Relaxed surfaces of N8HfSc4V2Li2 (P3m1)

Miller indices refer to the conventional cell with roughly a = 3.1 Å, c = 20.5 Å. A slab's termination, or an adsorbate's site, needn't be the most stable one. Unless it was free, the lattice is the bulk crystal's, which may come from another functional.

A (0001) slab (2 Hf, 4 Li, 16 N, 8 Sc and 4 V atoms), relaxed in r2SCAN with the first 18 atoms held:
34
Lattice="3.1145 0 0 0 5.4564 0 0 0 34.2102" pbc="T T F"
Sc 0 0.132 12.38
Sc 1.557 2.861 12.38
N 0 1.935 13.56
N 1.557 4.663 13.56
V 1.557 1.042 14.75
V 0 3.77 14.75
N 0 0.157 15.898
N 1.557 2.885 15.898
Sc 0 1.965 17.188
Sc 1.557 4.693 17.188
N 1.557 1.064 18.496
N 0 3.792 18.496
Sc 0 0.156 19.798
Sc 1.557 2.884 19.798
N 0 1.973 21.107
N 1.557 4.701 21.107
Sc 1.557 1.07 22.408
Sc 0 3.798 22.408
Li 1.557 1.028 7.458
Li 0 3.756 7.458
N 0 0.126 8.471
N 1.557 2.854 8.471
Hf 0 1.936 9.643
Hf 1.557 4.664 9.643
N 1.557 1.028 10.94
N 0 3.757 10.94
N 0 0.149 23.705
N 1.557 2.878 23.705
V 0 1.943 24.883
V 1.557 4.671 24.883
N 1.557 1.157 25.954
N 0 3.885 25.954
Li 0 0.223 26.802
Li 1.557 2.951 26.802
